Relaxed structures from a DFT study of interstitial H near the interface of orthorhombic Hf0.5Zr0.5O2(100) on amorphous SiO2

They can include metastable forms and reference structures, such as a clean host or a free molecule. Learned potentials proposed many of the starting structures, and made any amorphous part.

A periodic cell (HHf25O174Si37Zr25, charge -1), relaxed in r2SCAN:
262
Lattice="11.3069 0 0 0.0483 11.343 0 0 0 25.8547" pbc="T T T"
O 11.187 10.27 0.019
O 6.733 1.063 0.14
O 2.864 6.01 0.165
O 4.931 7.657 0.233
O 7.255 8.84 0.248
O 9.309 1.881 0.277
O 0.336 6.777 0.307
O 4.876 4.12 0.385
O 2.442 10.926 0.367
Zr 2.419 1.845 0.948
Zr 9.108 4.12 0.942
Hf 1.086 4.97 0.946
Hf 3.55 9.317 1.087
Zr 11.296 8.606 1.18
Hf 5.907 2.778 1.345
Zr 4.641 5.838 1.296
Zr 6.837 10.697 1.271
Hf 10.468 0.609 1.433
Hf 8.228 7.399 1.395
O 8.803 10.735 1.721
O 4.254 1.588 1.756
O 10.913 3.68 1.814
O 6.594 6.195 1.842
O 1.857 8.438 1.876
O 7.687 3.316 2.412
O 2.024 3.417 2.419
O 5.323 10.079 2.398
O 0.943 1.088 2.451
O 9.916 7.922 2.548
O 8.893 5.609 2.571
O 6.484 1.022 2.722
O 3.209 5.585 2.665
O 4.155 7.918 2.663
O 11.041 10.234 2.677
O 0.7 6.113 2.923
O 5.287 4.027 2.984
O 7.487 8.671 2.954
O 3.013 10.71 3.004
O 9.789 1.615 3.096
Zr 4.604 0.508 3.617
Zr 0.263 2.854 3.616
Zr 7.06 5.115 3.647
Zr 2.422 7.325 3.63
Zr 9.276 9.691 3.725
Hf 7.95 1.811 4.01
Hf 3.427 4.08 4.02
Hf 10.306 6.296 4.013
Hf 5.654 8.587 3.963
Hf 1.262 10.881 3.982
O 3.48 1.985 4.418
O 10.324 4.234 4.496
O 5.821 6.525 4.454
O 1.245 8.793 4.491
O 8.09 11.096 4.498
O 0.506 1.282 5.022
O 7.292 3.553 5.045
O 9.57 8.089 5.047
O 5.064 10.335 5.014
O 2.749 5.815 5.128
O 1.674 3.561 5.215
O 8.47 5.825 5.212
O 6.181 1.293 5.297
O 3.949 8.077 5.264
O 10.723 10.38 5.268
O 9.164 2.006 5.744
O 4.682 4.248 5.701
O 0.183 6.52 5.705
O 6.965 8.805 5.659
O 2.478 11.078 5.702
Zr 2.309 1.806 6.287
Zr 9.101 4.078 6.304
Zr 4.575 6.345 6.296
Zr 0.075 8.628 6.283
Zr 6.854 10.892 6.285
Hf 10.368 0.631 6.617
Hf 8.12 7.423 6.596
Hf 3.649 9.676 6.618
Hf 5.862 2.868 6.65
Hf 1.362 5.139 6.667
O 4.153 1.711 7.117
O 6.428 6.229 7.103
O 1.926 8.538 7.123
O 8.693 10.807 7.141
O 10.94 3.983 7.152
O 0.839 1.124 7.594
O 9.895 7.944 7.634
O 5.406 10.226 7.627
O 7.625 3.426 7.71
O 3.148 5.658 7.704
O 8.767 5.684 7.842
O 11.052 10.223 7.841
O 6.541 1.155 7.939
O 1.974 3.412 7.907
O 4.276 7.977 7.874
O 0.747 6.271 8.349
O 7.515 8.554 8.318
O 9.769 1.745 8.405
O 5.236 3.938 8.403
O 3.063 10.783 8.378
Zr 6.938 5.198 8.934
Zr 2.51 7.446 8.907
Zr 9.212 9.745 8.898
Zr 4.76 0.639 8.958
Zr 0.171 2.882 8.96
Hf 10.194 6.404 9.185
Hf 1.227 10.845 9.168
Hf 3.421 4.05 9.329
Hf 5.712 8.69 9.304
Hf 7.926 1.919 9.361
O 5.674 6.573 9.692
O 1.233 8.799 9.674
O 3.436 1.976 9.777
O 10.284 4.339 9.814
O 8.268 11.264 9.915
O 0.629 1.222 10.114
O 9.595 8.152 10.228
O 5.21 10.456 10.198
O 2.705 5.843 10.275
O 7.299 3.686 10.408
O 8.397 5.968 10.419
O 10.726 10.383 10.381
O 6.183 1.441 10.586
O 1.608 3.564 10.627
O 3.903 8.193 10.579
O 7.01 8.922 10.944
O 11.269 6.535 11.016
O 4.607 4.276 11.058
O 9.169 2.179 11.152
O 2.353 10.901 11.235
Zr 2.271 1.628 11.496
Zr 9.002 4.257 11.533
Zr 4.44 6.369 11.484
Zr 0.108 8.648 11.458
Hf 10.054 0.415 11.696
Zr 6.725 10.996 11.703
Hf 8.216 7.56 11.846
Hf 1.221 5.292 11.858
Hf 5.779 2.948 12.195
O 6.371 6.39 12.176
O 4.093 1.64 12.338
O 1.789 8.136 12.262
Hf 3.337 9.434 12.378
O 10.897 3.963 12.491
O 8.523 11.02 12.528
O 0.35 1.462 12.631
O 2.983 5.804 12.901
O 9.861 8.194 12.893
O 8.773 5.804 13.019
O 11.014 10.313 12.984
O 5.062 10.486 12.969
O 6.248 1.198 13.209
O 7.445 3.802 13.248
O 4.601 7.746 13.235
O 1.967 3.246 13.291
Si 0.339 2.868 13.403
O 7.271 8.31 13.544
Si 6.101 7.247 13.598
Si 4.707 0.629 13.739
O 4.638 3.621 13.778
O 0.738 5.842 13.778
H 3.262 0.413 14.003
Si 10.298 9.286 14.032
Si 7.797 5.137 14.165
O 2.612 9.709 14.198
Si 2.2 6.098 14.373
Si 3.2 3.551 14.459
O 6.494 6.039 14.645
O 11.079 2.708 14.859
O 0.213 8.671 14.884
O 9.159 9.629 15.134
O 2.762 4.873 15.262
O 2.434 7.378 15.306
Si 1.781 8.858 15.252
O 5.03 0.873 15.419
O 2.938 2.353 15.52
O 8.678 4.987 15.521
O 0.337 0.296 15.975
Si 11.078 1.791 16.182
Si 4.231 1.889 16.386
O 9.481 7.372 16.463
O 9.515 1.642 16.568
Si 9.171 8.962 16.626
O 5.039 3.299 16.651
Si 9.4 5.782 16.742
O 1.712 9.53 16.747
O 10.81 5.033 17.051
Si 0.494 10.512 17.159
O 0.568 2.647 17.3
O 7.513 3.131 17.362
O 7.748 9.149 17.436
O 10.387 9.72 17.411
Si 8.718 2.203 17.849
Si 6.067 3.65 17.831
O 3.786 1.407 17.891
Si 11.109 3.825 18.106
O 8.669 5.599 18.164
O 6.13 5.218 18.259
O 0.746 0.026 18.504
O 8.133 0.941 18.654
O 9.768 3.105 18.708
Si 7.075 8.93 18.918
O 5.641 2.77 19.124
Si 7.394 5.851 19.087
O 5.457 9.031 19.196
O 0.698 4.336 19.324
Si 4.327 1.858 19.363
O 7.382 7.423 19.383
O 1.29 6.907 19.689
O 7.757 10.004 19.913
Si 8.443 0.091 19.983
Si 0.302 10.96 19.988
O 0.572 9.385 20.052
O 4.768 0.538 20.164
O 10.055 11.226 20.18
O 3.348 2.666 20.4
Si 1.179 5.438 20.367
O 3.087 8.729 20.438
O 7.532 5.091 20.504
Si 1.549 8.242 20.574
Si 4.694 8.781 20.626
O 2.644 5.101 20.926
O 1.008 0.448 21.129
O 7.951 0.953 21.232
O 5.1 4.417 21.217
Si 3.598 3.921 21.431
O 5.197 7.429 21.366
Si 4.71 0.154 21.738
Si 6.597 4.639 21.741
O 0.192 5.521 21.655
O 5.079 9.924 21.714
O 1.05 7.951 22.093
O 7.192 3.268 22.324
O 3.274 0.411 22.368
Si 7.233 1.67 22.45
Si 1.705 0.661 22.556
O 5.757 1.033 22.599
Si 0.45 6.622 22.826
O 6.506 5.782 22.888
Si 5.46 7.023 22.916
O 3.401 3.677 23.028
O 1.413 2.146 23.133
O 4.081 6.68 23.666
O 10.394 6.767 23.673
O 1.229 10.932 23.664
O 8.119 1.388 23.78
O 6.158 8.235 23.755
O 1.613 6.215 23.854
Si 2.522 2.858 24.125
Si 2.815 6.954 24.676
O 3.313 1.733 24.953
O 2.645 8.483 25.164
Si 7.935 1.899 25.279
Si 10.186 6.443 25.266
Si 5.866 8.685 25.262
Si 1.138 11.105 25.254
O 1.875 3.591 25.473
O 10.682 4.794 25.511
O 7.439 3.403 25.624
O 5.197 10.113 25.637
O 0.59 1.231 25.773
O 8.637 5.899 25.807
O 9.68 7.99 25.848

A periodic cell (HHf25O174Si37Zr25, charge -1), relaxed in r2SCAN:
262
Lattice="11.3069 0 0 0.0483 11.343 0 0 0 25.8547" pbc="T T T"
O 9.686 7.993 0.021
O 11.19 10.268 0.039
O 6.736 1.057 0.144
O 2.882 6.008 0.178
O 4.946 7.645 0.241
O 9.31 1.86 0.256
O 0.345 6.782 0.33
O 7.264 8.84 0.263
O 4.891 4.12 0.392
O 2.447 10.921 0.386
Zr 9.111 4.115 0.941
Zr 2.42 1.841 0.97
Hf 1.095 4.972 0.96
Hf 3.558 9.308 1.094
Zr 11.295 8.608 1.209
Zr 4.649 5.831 1.315
Zr 6.837 10.696 1.287
Hf 10.462 0.61 1.444
Hf 5.913 2.772 1.351
Hf 8.232 7.397 1.414
O 8.8 10.735 1.741
O 4.255 1.593 1.781
O 10.915 3.672 1.815
O 6.601 6.193 1.856
O 1.862 8.441 1.887
O 7.687 3.316 2.415
O 2.024 3.411 2.437
O 5.321 10.08 2.417
O 0.938 1.086 2.469
O 8.899 5.604 2.578
O 9.914 7.924 2.573
O 6.484 1.021 2.738
O 3.201 5.581 2.672
O 4.158 7.913 2.671
O 11.035 10.237 2.695
O 0.697 6.112 2.935
O 5.285 4.031 2.991
O 7.484 8.669 2.972
O 3.011 10.717 3.03
O 9.78 1.617 3.105
Zr 4.603 0.508 3.638
Zr 0.257 2.853 3.628
Zr 2.422 7.327 3.641
Zr 7.062 5.113 3.658
Zr 9.27 9.694 3.746
Hf 7.946 1.809 4.029
Hf 3.428 4.077 4.031
Hf 10.305 6.296 4.028
Hf 5.651 8.588 3.982
Hf 1.257 10.882 3.999
O 3.487 1.984 4.453
O 10.319 4.233 4.506
O 5.816 6.524 4.461
O 1.238 8.792 4.5
O 8.08 11.096 4.523
O 0.5 1.284 5.042
O 5.056 10.336 5.045
O 7.287 3.551 5.056
O 2.751 5.811 5.132
O 9.565 8.089 5.069
O 1.671 3.558 5.22
O 8.467 5.825 5.22
O 6.17 1.292 5.329
O 3.939 8.081 5.272
O 10.715 10.38 5.282
O 4.678 4.245 5.715
O 0.185 6.519 5.716
O 6.956 8.804 5.68
O 2.466 11.076 5.726
O 9.16 2.005 5.755
Zr 2.295 1.808 6.305
Zr 9.098 4.079 6.316
Zr 4.565 6.347 6.304
Zr 0.076 8.632 6.299
Zr 6.839 10.889 6.315
Hf 10.36 0.628 6.638
Hf 8.123 7.422 6.611
Hf 3.639 9.678 6.643
Hf 5.845 2.87 6.678
Hf 1.365 5.132 6.671
O 6.424 6.224 7.102
O 1.927 8.536 7.133
O 4.128 1.722 7.187
O 10.945 3.973 7.152
O 8.678 10.811 7.167
O 0.824 1.132 7.625
O 7.611 3.43 7.719
O 3.143 5.655 7.704
O 9.896 7.947 7.655
O 5.395 10.227 7.678
O 8.774 5.689 7.848
O 11.044 10.219 7.849
O 1.997 3.39 7.91
O 4.272 7.974 7.877
O 6.511 1.151 7.977
O 0.748 6.253 8.349
O 7.505 8.549 8.331
O 9.745 1.741 8.404
O 5.221 3.943 8.425
O 3.049 10.808 8.395
Zr 6.923 5.228 8.927
Zr 2.505 7.417 8.92
Zr 9.22 9.723 8.901
Zr 4.717 0.66 9.008
Zr 0.174 2.881 8.957
Hf 10.219 6.404 9.215
Hf 1.219 10.842 9.217
Hf 5.688 8.705 9.311
Hf 7.919 1.928 9.355
Hf 3.406 4.036 9.379
O 5.674 6.608 9.69
O 1.208 8.76 9.665
O 10.247 4.341 9.797
O 3.48 1.98 10.011
O 8.27 11.268 9.954
O 0.571 1.225 10.156
O 9.604 8.138 10.249
O 2.725 5.815 10.282
O 5.129 10.463 10.275
O 7.272 3.711 10.41
O 8.381 5.993 10.408
O 10.7 10.351 10.377
O 1.518 3.561 10.537
O 6.165 1.455 10.621
O 3.88 8.217 10.569
O 7.01 8.947 10.94
O 11.324 6.493 11.05
O 9.132 2.197 11.109
O 4.64 4.299 11.076
O 2.217 10.865 11.161
Zr 9.006 4.3 11.486
Zr 4.428 6.421 11.492
Zr 0.148 8.631 11.473
Zr 2.096 1.67 11.626
Hf 9.979 0.395 11.658
Zr 6.731 10.964 11.684
Hf 8.236 7.577 11.855
Hf 1.221 5.151 11.967
Hf 5.902 3.06 12.14
O 6.378 6.399 12.175
O 1.837 8.286 12.338
Hf 3.336 9.586 12.341
O 0.207 1.474 12.644
O 10.796 3.982 12.553
O 8.464 11.046 12.578
O 2.967 5.891 12.859
O 9.899 8.183 12.913
O 3.501 0.958 12.958
O 2.128 3.336 13.013
O 8.78 5.839 13
O 10.984 10.333 12.951
O 6.122 1.263 13.136
O 5.197 10.383 13.121
O 7.455 3.847 13.235
O 4.618 7.765 13.227
Si 10.824 2.664 13.501
O 7.298 8.313 13.543
Si 6.11 7.266 13.591
H 9.426 2.231 13.705
O 4.656 3.446 13.652
Si 4.823 0.512 13.793
O 0.767 5.861 13.837
Si 10.346 9.297 14.029
Si 7.825 5.184 14.158
O 2.721 9.882 14.234
Si 3.168 3.512 14.278
Si 2.252 6.127 14.369
O 6.516 6.06 14.648
O 0.196 2.792 14.937
O 0.308 8.756 14.86
O 2.901 4.866 15.144
O 9.21 9.621 15.139
Si 1.882 8.938 15.224
O 2.516 7.442 15.253
O 4.809 0.685 15.42
O 2.911 2.361 15.414
O 8.734 4.992 15.487
O 0.452 0.329 16.027
Si 11.286 1.857 16.227
Si 4.13 1.871 16.336
O 9.682 1.765 16.518
O 9.559 7.364 16.464
O 5.118 3.159 16.552
Si 9.236 8.954 16.627
Si 9.454 5.771 16.727
O 1.789 9.541 16.754
O 10.849 5.009 17.066
Si 0.565 10.512 17.178
O 7.564 3.057 17.347
O 0.696 2.662 17.432
O 7.803 9.141 17.419
O 10.452 9.719 17.406
Si 8.825 2.192 17.815
Si 6.097 3.553 17.77
O 3.677 1.445 17.852
O 8.674 5.577 18.118
Si 11.16 3.837 18.159
O 6.144 5.128 18.185
O 0.786 0.007 18.543
O 8.286 0.878 18.576
O 9.811 3.107 18.734
Si 7.105 8.92 18.89
Si 7.381 5.811 19.02
O 5.616 2.699 19.061
O 5.492 9.063 19.187
Si 4.26 1.854 19.325
O 7.343 7.387 19.305
O 0.712 4.385 19.38
O 1.365 6.934 19.731
O 7.816 9.981 19.885
Si 8.495 0.075 19.958
Si 0.335 10.956 20.025
O 4.653 0.514 20.117
O 0.589 9.38 20.102
O 10.092 11.222 20.253
O 3.332 2.688 20.386
Si 1.218 5.474 20.416
O 7.526 5.087 20.452
O 3.128 8.794 20.463
Si 1.604 8.27 20.617
Si 4.74 8.822 20.625
O 2.673 5.117 20.984
O 1.053 0.455 21.15
O 7.933 0.972 21.159
O 5.128 4.373 21.206
Si 3.618 3.912 21.446
O 5.217 7.459 21.365
Si 4.706 0.177 21.706
Si 6.624 4.643 21.714
O 0.209 5.569 21.682
O 5.159 9.966 21.699
O 1.121 7.973 22.142
O 7.268 3.295 22.301
O 3.297 0.385 22.412
Si 7.249 1.694 22.399
O 5.744 1.123 22.504
Si 1.729 0.655 22.586
O 6.523 5.792 22.854
Si 0.48 6.653 22.861
Si 5.477 7.032 22.911
O 3.438 3.657 23.043
O 1.441 2.142 23.159
O 4.1 6.677 23.663
O 10.42 6.803 23.7
O 1.234 10.93 23.686
O 8.088 1.372 23.754
O 6.172 8.234 23.765
O 1.632 6.209 23.883
Si 2.551 2.855 24.149
Si 2.844 6.949 24.688
O 3.335 1.731 24.984
O 2.672 8.48 25.172
Si 7.931 1.887 25.261
Si 10.198 6.451 25.285
Si 5.877 8.679 25.274
Si 1.142 11.102 25.276
O 1.892 3.591 25.49
O 10.693 4.801 25.52
O 7.448 3.394 25.616
O 5.204 10.104 25.651
O 0.597 1.23 25.791
O 8.646 5.901 25.816

A periodic cell (HHf25O174Si37Zr25, charge +1), relaxed in HSE06:
262
Lattice="11.3069 0 0 0.0483 11.343 0 0 0 25.8547" pbc="T T T"
O 9.688 7.975 0.02
O 11.199 10.251 0.062
O 6.743 1.061 0.188
O 2.879 5.998 0.152
O 4.955 7.649 0.239
O 9.312 1.879 0.286
O 0.348 6.776 0.316
O 7.269 8.845 0.268
O 4.9 4.128 0.415
O 2.451 10.919 0.382
Zr 2.415 1.826 0.957
Zr 9.118 4.114 0.953
Hf 1.097 4.97 0.953
Hf 3.557 9.287 1.052
Zr 11.293 8.584 1.203
Zr 4.645 5.839 1.29
Zr 6.832 10.686 1.289
Hf 10.461 0.597 1.441
Hf 5.915 2.777 1.369
Hf 8.226 7.39 1.404
O 4.242 1.614 1.798
O 8.789 10.744 1.765
O 10.913 3.707 1.85
O 6.587 6.201 1.877
O 1.859 8.457 1.891
O 7.689 3.324 2.438
O 5.323 10.091 2.421
O 0.928 1.087 2.466
O 2.019 3.399 2.455
O 8.887 5.606 2.593
O 9.904 7.927 2.565
O 3.203 5.584 2.65
O 4.155 7.919 2.665
O 11.028 10.226 2.698
O 6.477 1.022 2.76
O 0.706 6.152 2.935
O 5.296 4.042 3.011
O 7.488 8.687 2.971
O 3.016 10.748 3.04
O 9.793 1.628 3.112
Zr 4.591 0.507 3.617
Zr 0.258 2.845 3.615
Zr 7.058 5.115 3.649
Zr 2.421 7.325 3.609
Zr 9.264 9.695 3.719
Hf 7.952 1.814 4.024
Hf 3.432 4.077 4.011
Hf 10.306 6.3 4.012
Hf 5.649 8.593 3.965
Hf 1.257 10.881 3.983
O 3.524 1.992 4.485
O 10.356 4.248 4.531
O 5.839 6.539 4.481
O 1.262 8.797 4.509
O 8.114 11.107 4.547
O 0.52 1.282 5.033
O 5.075 10.348 5.047
O 7.308 3.563 5.064
O 2.765 5.815 5.111
O 9.58 8.095 5.057
O 1.69 3.547 5.237
O 8.48 5.828 5.224
O 3.957 8.082 5.27
O 10.721 10.379 5.279
O 6.209 1.295 5.36
O 4.698 4.267 5.714
O 0.197 6.539 5.712
O 6.977 8.831 5.677
O 2.486 11.094 5.719
O 9.185 2.035 5.76
Zr 2.319 1.797 6.28
Zr 9.116 4.088 6.29
Zr 4.587 6.342 6.269
Zr 0.08 8.632 6.258
Zr 6.869 10.889 6.288
Hf 10.371 0.638 6.603
Hf 1.368 5.135 6.637
Hf 8.134 7.432 6.582
Hf 3.662 9.684 6.61
Hf 5.866 2.886 6.663
O 6.437 6.256 7.115
O 1.925 8.587 7.136
O 4.138 1.768 7.222
O 10.949 3.997 7.178
O 8.681 10.864 7.199
O 0.827 1.144 7.593
O 9.9 7.972 7.643
O 7.634 3.448 7.723
O 3.146 5.668 7.675
O 5.42 10.248 7.688
O 8.789 5.704 7.844
O 11.036 10.227 7.834
O 1.992 3.405 7.942
O 4.273 7.994 7.869
O 6.521 1.174 8.003
O 0.764 6.293 8.327
O 7.535 8.591 8.325
O 9.782 1.78 8.432
O 5.26 3.998 8.415
O 3.079 10.85 8.361
Zr 2.488 7.437 8.846
Zr 0.178 2.907 8.94
Zr 6.958 5.236 8.895
Zr 9.239 9.752 8.885
Zr 4.744 0.646 8.965
Hf 1.226 10.855 9.125
Hf 10.223 6.447 9.178
Hf 7.942 1.94 9.348
Hf 3.437 4.058 9.319
Hf 5.723 8.721 9.267
O 5.725 6.645 9.676
O 1.252 8.802 9.674
O 10.356 4.397 9.853
O 3.578 1.999 10.016
O 8.326 11.294 10.003
O 0.664 1.247 10.098
O 2.756 5.84 10.233
O 9.624 8.181 10.232
O 5.083 10.458 10.325
O 7.318 3.722 10.408
O 8.435 5.993 10.396
O 10.745 10.404 10.385
O 3.895 8.21 10.525
O 6.218 1.452 10.638
O 1.63 3.559 10.626
O 7.03 9 10.926
O 4.689 4.335 11.038
O 0.079 6.623 11.005
O 2.316 10.907 11.064
O 9.175 2.24 11.15
Zr 4.49 6.401 11.422
Zr 2.184 1.602 11.491
Zr 9.05 4.304 11.496
Zr 0.171 8.712 11.46
Hf 9.98 0.439 11.675
Zr 6.76 10.985 11.695
Hf 1.24 5.277 11.828
Hf 8.248 7.587 11.811
Hf 5.923 3.073 12.091
O 6.407 6.414 12.137
Hf 3.485 9.552 12.07
O 1.886 8.439 12.342
O 10.872 4.026 12.523
O 0.286 1.513 12.591
O 8.453 11.167 12.623
O 3.006 5.876 12.789
O 9.897 8.227 12.859
O 3.383 0.952 13.037
O 8.788 5.842 12.986
O 10.961 10.379 12.987
O 6.048 1.294 13.125
O 4.635 7.791 13.129
O 5.133 10.418 13.106
O 7.449 3.854 13.223
O 1.892 3.316 13.274
Si 0.283 2.894 13.407
O 4.515 3.422 13.538
Si 6.121 7.292 13.541
O 7.298 8.343 13.492
O 0.817 5.92 13.744
Si 4.769 0.543 13.788
Si 10.29 9.31 14.019
Si 7.813 5.201 14.14
Si 2.296 6.176 14.278
O 2.611 9.991 14.312
Si 3.169 3.548 14.377
H 2.313 10.903 14.416
O 6.491 6.082 14.593
O 0.25 8.718 14.832
O 11.039 2.67 14.855
O 2.923 4.951 15.134
O 2.563 7.516 15.137
O 9.16 9.609 15.129
Si 1.777 8.907 15.268
O 4.726 0.689 15.414
O 2.867 2.406 15.487
O 8.675 5.019 15.488
O 0.39 0.296 15.99
Si 11.073 1.777 16.199
Si 4.101 1.864 16.383
O 5.079 3.158 16.539
O 9.489 7.373 16.468
O 9.528 1.568 16.602
Si 9.156 8.955 16.63
Si 9.391 5.783 16.739
O 1.696 9.522 16.769
O 10.792 5.029 17.046
Si 0.476 10.516 17.195
O 0.556 2.662 17.289
O 7.506 3.042 17.343
O 7.732 9.152 17.416
O 10.378 9.72 17.393
Si 6.052 3.566 17.768
O 3.659 1.418 17.878
Si 8.722 2.151 17.873
Si 11.089 3.828 18.11
O 8.626 5.566 18.126
O 6.1 5.139 18.158
O 0.706 0.04 18.527
O 8.145 0.908 18.701
O 9.755 3.093 18.697
Si 7.043 8.909 18.895
Si 7.328 5.804 19.021
O 5.557 2.729 19.054
O 5.434 9.048 19.189
O 0.671 4.338 19.326
O 7.294 7.377 19.286
Si 4.239 1.849 19.355
O 1.286 6.892 19.689
O 7.759 9.945 19.903
Si 8.437 0.032 20.019
O 0.6 9.372 20.012
Si 0.29 10.936 20.017
O 4.676 0.527 20.142
O 10.043 11.159 20.22
O 3.29 2.666 20.395
O 7.458 5.064 20.441
Si 1.164 5.431 20.375
O 3.087 8.7 20.45
Si 1.548 8.224 20.571
Si 4.689 8.786 20.629
O 2.628 5.091 20.928
O 0.987 0.419 21.161
O 5.076 4.353 21.235
O 7.94 0.874 21.274
Si 3.562 3.903 21.442
O 5.215 7.446 21.369
Si 4.673 0.161 21.725
Si 6.58 4.612 21.716
O 0.183 5.521 21.663
O 5.065 9.939 21.705
O 1.015 7.957 22.08
O 7.219 3.252 22.278
O 3.251 0.407 22.39
Si 7.217 1.658 22.446
Si 1.683 0.635 22.586
O 5.721 1.066 22.555
Si 0.439 6.628 22.826
O 6.506 5.764 22.854
Si 5.481 7.018 22.909
O 3.347 3.659 23.034
O 1.38 2.11 23.177
O 4.103 6.682 23.665
O 10.395 6.755 23.693
O 1.223 10.902 23.694
O 8.068 1.387 23.8
O 1.619 6.24 23.843
O 6.186 8.215 23.765
Si 2.494 2.838 24.143
Si 2.833 6.944 24.664
O 3.301 1.732 24.982
O 2.676 8.469 25.173
Si 7.929 1.896 25.298
Si 10.194 6.435 25.282
Si 5.891 8.675 25.265
Si 1.139 11.086 25.278
O 1.863 3.569 25.504
O 10.686 4.793 25.543
O 7.445 3.397 25.662
O 5.22 10.098 25.654
O 0.59 1.208 25.801
O 8.648 5.889 25.838
